Relaxed structures: Cmc21 BaZnF4(010) on Fm-3m YN(100)

3 cells of BaZnF4(010) on 6 of YN(100), with [10-1] along [011]; the film is strained by +2.0% and −3.6% in the plane and +1.1% along its normal. The learned potential PET-MAD placed the film on the substrate, for up to three pairs of terminations. DFT then relaxed up to 6 Å on each side of the interface, with the rest of the substrate held and the rest of the film rigid, and the same atoms of each slab alone.

The interface (18 Ba, 72 F, 60 N, 60 Y and 18 Zn atoms), relaxed in r2SCAN+rVV10:
228
Lattice="6.9108 0 0 0 10.3662 0 0 0 57.6" pbc="T T F"
Y 1.728 1.726 6.629
Y 5.183 1.726 6.629
Y 1.728 5.181 6.629
Y 5.183 5.181 6.629
Y 1.728 8.636 6.629
Y 5.183 8.636 6.629
N 3.451 3.452 6.666
N 6.906 3.452 6.666
N 3.451 6.907 6.666
N 6.906 6.907 6.666
N 3.451 10.363 6.666
N 6.906 10.363 6.666
Y 0.003 0 9.011
Y 3.459 0 9.011
N 1.723 1.727 8.993
N 5.178 1.727 8.993
Y 0.003 3.456 9.011
Y 3.459 3.456 9.011
N 1.723 5.182 8.993
N 5.178 5.182 8.993
Y 0.003 6.911 9.011
Y 3.459 6.911 9.011
N 1.723 8.638 8.993
N 5.178 8.638 8.993
N 0 0 11.464
N 3.455 0 11.464
Y 1.728 1.728 11.464
Y 5.183 1.728 11.464
N 0 3.455 11.464
N 3.455 3.455 11.464
Y 1.728 5.183 11.464
Y 5.183 5.183 11.464
N 0 6.911 11.464
N 3.455 6.911 11.464
Y 1.728 8.639 11.464
Y 5.183 8.639 11.464
Y 0 0 13.907
Y 3.455 0 13.907
N 1.728 1.728 13.907
N 5.183 1.728 13.907
Y 0 3.455 13.907
Y 3.455 3.455 13.907
N 1.728 5.183 13.907
N 5.183 5.183 13.907
Y 0 6.911 13.907
Y 3.455 6.911 13.907
N 1.728 8.639 13.907
N 5.183 8.639 13.907
N 0 0 16.35
N 3.455 0 16.35
Y 1.728 1.728 16.35
Y 5.183 1.728 16.35
N 0 3.455 16.35
N 3.455 3.455 16.35
Y 1.728 5.183 16.35
Y 5.183 5.183 16.35
N 0 6.911 16.35
N 3.455 6.911 16.35
Y 1.728 8.639 16.35
Y 5.183 8.639 16.35
Y 0 0 18.794
Y 3.455 0 18.794
N 1.728 1.728 18.794
N 5.183 1.728 18.794
Y 0 3.455 18.794
Y 3.455 3.455 18.794
N 1.728 5.183 18.794
N 5.183 5.183 18.794
Y 0 6.911 18.794
Y 3.455 6.911 18.794
N 1.728 8.639 18.794
N 5.183 8.639 18.794
N 0 0 21.237
N 3.455 0 21.237
Y 1.728 1.728 21.237
Y 5.183 1.728 21.237
N 0 3.455 21.237
N 3.455 3.455 21.237
Y 1.728 5.183 21.237
Y 5.183 5.183 21.237
N 0 6.911 21.237
N 3.455 6.911 21.237
Y 1.728 8.639 21.237
Y 5.183 8.639 21.237
Y 0 0 23.68
Y 3.455 0 23.68
N 1.728 1.728 23.68
N 5.183 1.728 23.68
Y 0 3.455 23.68
Y 3.455 3.455 23.68
N 1.728 5.183 23.68
N 5.183 5.183 23.68
Y 0 6.911 23.68
Y 3.455 6.911 23.68
N 1.728 8.639 23.68
N 5.183 8.639 23.68
Y 1.735 1.725 26.139
Y 5.187 1.739 26.132
N 6.895 3.445 26.139
N 3.479 3.455 26.127
Y 1.725 5.169 26.11
Y 5.194 5.164 26.122
N 0.004 6.903 26.133
Y 1.726 8.646 26.124
Y 5.188 8.64 26.12
N 3.436 10.346 26.129
N 0.028 0.001 26.162
N 3.459 6.917 26.153
N 1.768 5.146 28.372
N 5.21 8.635 28.418
Y 6.892 0.02 28.534
N 1.781 1.749 28.516
N 5.158 1.681 28.465
Y 3.439 3.48 28.527
Y 3.464 6.894 28.474
Y 6.909 6.879 28.5
Y 3.498 10.355 28.529
Y 0.024 3.446 28.581
N 5.195 5.208 28.575
N 1.691 8.598 28.642
F 6.316 3.113 30.827
F 0.748 6.01 30.841
F 3.517 9.864 30.87
F 3.195 4.086 31.051
F 0.622 0.6 31.181
F 5.751 7.857 31.375
Ba 1.271 8.507 31.473
Ba 5.404 5.312 31.813
Ba 2.939 1.743 31.977
F 3.248 6.882 31.985
Zn 1.966 5.212 32.165
Zn 6.532 1.859 32.288
Zn 4.496 8.915 32.302
F 5.266 0.34 32.827
F 0.98 3.546 32.826
F 5.104 2.961 33.197
F 2.87 9.639 33.34
F 0.79 6.415 33.362
F 0.653 1.188 33.914
F 3.063 4.766 33.869
F 5.082 8.012 33.997
F 3.151 1.847 34.754
F 5.554 5.263 34.786
F 0.773 8.795 34.833
Zn 2.002 0.063 34.942
Zn 4.352 3.584 34.924
Zn 6.654 7.035 34.908
Ba 1.014 3.459 35.68
Ba 3.326 6.876 35.75
Ba 5.616 10.344 35.712
F 5.536 2.605 36.118
F 0.929 6.06 36.118
F 3.233 9.516 36.118
F 1.087 0.81 36.515
F 3.391 4.265 36.515
F 5.695 7.721 36.515
F 4.542 0.806 37.968
F 6.846 4.261 37.968
F 2.239 7.717 37.968
F 2.082 2.606 38.367
F 4.385 6.061 38.367
F 6.689 9.516 38.367
Ba 4.479 3.423 38.753
Ba 6.783 6.879 38.753
Ba 2.176 10.334 38.753
Zn 5.485 0.099 39.581
Zn 0.878 3.554 39.581
Zn 3.182 7.01 39.581
F 6.603 1.845 39.754
F 1.996 5.3 39.754
F 4.299 8.756 39.754
F 3.991 1.217 40.449
F 6.294 4.672 40.449
F 1.687 8.128 40.449
F 1.688 2.94 41.273
F 3.992 6.395 41.273
F 6.295 9.851 41.273
F 1.998 0.117 41.969
F 4.302 3.572 41.969
F 6.606 7.028 41.969
Zn 3.184 1.829 42.143
Zn 5.487 5.284 42.143
Zn 0.88 8.739 42.143
Ba 6.783 1.696 42.969
Ba 2.176 5.152 42.969
Ba 4.48 8.607 42.969
F 4.385 0.877 43.357
F 6.688 4.333 43.357
F 2.081 7.788 43.357
F 2.239 2.538 43.754
F 4.543 5.993 43.754
F 6.846 9.448 43.754
F 5.694 2.534 45.207
F 1.087 5.989 45.207
F 3.39 9.444 45.207
F 0.93 0.878 45.606
F 3.233 4.333 45.606
F 5.537 7.789 45.606
Ba 3.327 1.696 45.992
Ba 5.631 5.151 45.992
Ba 1.024 8.607 45.992
Zn 6.641 1.838 46.805
Zn 2.034 5.294 46.805
Zn 4.338 8.749 46.805
F 5.462 0.122 47.015
F 0.855 3.578 47.015
F 3.158 7.033 47.015
F 5.188 2.925 47.733
F 0.58 6.38 47.733
F 2.884 9.836 47.733
F 0.659 1.157 48.401
F 2.962 4.612 48.401
F 5.266 8.068 48.401
F 3.224 1.804 49.241
F 5.528 5.26 49.241
F 0.92 8.715 49.241
Zn 2.104 0.066 49.495
Zn 4.408 3.521 49.495
Zn 6.712 6.977 49.495
Ba 1.083 3.387 50
Ba 3.386 6.842 50
Ba 5.69 10.297 50
F 5.671 2.483 50.532
F 1.063 5.939 50.532
F 3.367 9.394 50.532
F 1.065 0.858 50.94
F 3.369 4.313 50.94
F 5.673 7.769 50.94

The strained slab of Cmc21 BaZnF4(010) alone (18 Ba, 72 F and 18 Zn atoms), relaxed in r2SCAN+rVV10:
108
Lattice="6.9108 0 0 0 10.3662 0 0 0 33.6" pbc="T T F"
F 5.729 2.555 6.722
F 1.118 6.005 6.722
F 3.425 9.464 6.722
F 1.126 0.721 7.12
F 3.425 4.175 7.119
F 5.732 7.633 7.118
Ba 3.446 1.626 7.666
Ba 5.743 5.085 7.673
Ba 1.14 8.537 7.666
Zn 6.773 1.758 8.158
Zn 2.163 5.212 8.157
Zn 4.468 8.667 8.157
F 5.591 0.036 8.419
F 0.982 3.496 8.424
F 3.289 6.947 8.413
F 5.336 2.842 9.268
F 0.731 6.301 9.27
F 3.034 9.754 9.267
F 0.654 1.155 9.915
F 2.959 4.612 9.915
F 5.258 8.064 9.914
F 3.224 1.809 10.641
F 5.531 5.264 10.641
F 0.919 8.722 10.639
Zn 2.098 0.07 10.864
Zn 4.402 3.526 10.864
Zn 6.706 6.983 10.865
Ba 1.078 3.393 11.631
Ba 3.384 6.846 11.635
Ba 5.685 10.305 11.63
F 5.601 2.56 12.057
F 0.994 6.016 12.057
F 3.298 9.471 12.057
F 1.153 0.765 12.454
F 3.456 4.221 12.454
F 5.76 7.676 12.454
F 4.607 0.761 13.907
F 0 4.217 13.907
F 2.304 7.672 13.907
F 2.147 2.561 14.305
F 4.45 6.016 14.305
F 6.754 9.472 14.305
Ba 4.544 3.379 14.692
Ba 6.848 6.834 14.692
Ba 2.241 10.29 14.692
Zn 5.551 0.054 15.52
Zn 0.943 3.51 15.52
Zn 3.247 6.965 15.52
F 6.668 1.8 15.692
F 2.061 5.256 15.692
F 4.364 8.711 15.692
F 4.056 1.172 16.387
F 6.359 4.628 16.387
F 1.752 8.083 16.387
F 1.753 2.895 17.212
F 4.057 6.351 17.212
F 6.361 9.806 17.212
F 2.063 0.072 17.908
F 4.367 3.527 17.908
F 6.671 6.983 17.908
Zn 3.249 1.784 18.081
Zn 5.553 5.239 18.081
Zn 0.945 8.695 18.081
Ba 6.848 1.652 18.907
Ba 2.241 5.107 18.907
Ba 4.545 8.562 18.907
F 4.45 0.833 19.296
F 6.753 4.288 19.296
F 2.146 7.743 19.296
F 2.304 2.493 19.693
F 4.608 5.948 19.693
F 0.001 9.404 19.693
F 5.759 2.489 21.146
F 1.152 5.944 21.146
F 3.455 9.4 21.146
F 0.995 0.833 21.544
F 3.298 4.289 21.544
F 5.602 7.744 21.544
Ba 3.393 1.651 21.931
Ba 5.696 5.106 21.931
Ba 1.089 8.562 21.931
Zn 6.706 1.794 22.743
Zn 2.099 5.249 22.743
Zn 4.403 8.705 22.743
F 5.527 0.078 22.953
F 0.92 3.533 22.953
F 3.223 6.989 22.953
F 5.253 2.881 23.671
F 0.645 6.336 23.671
F 2.949 9.791 23.671
F 0.724 1.113 24.339
F 3.027 4.568 24.339
F 5.331 8.023 24.339
F 3.289 1.76 25.179
F 5.593 5.215 25.179
F 0.985 8.67 25.179
Zn 2.17 0.021 25.433
Zn 4.473 3.477 25.433
Zn 6.777 6.932 25.433
Ba 1.148 3.342 25.938
Ba 3.452 6.797 25.938
Ba 5.755 10.253 25.938
F 5.736 2.439 26.47
F 1.129 5.894 26.47
F 3.432 9.349 26.47
F 1.131 0.813 26.878
F 3.434 4.269 26.878
F 5.738 7.724 26.878
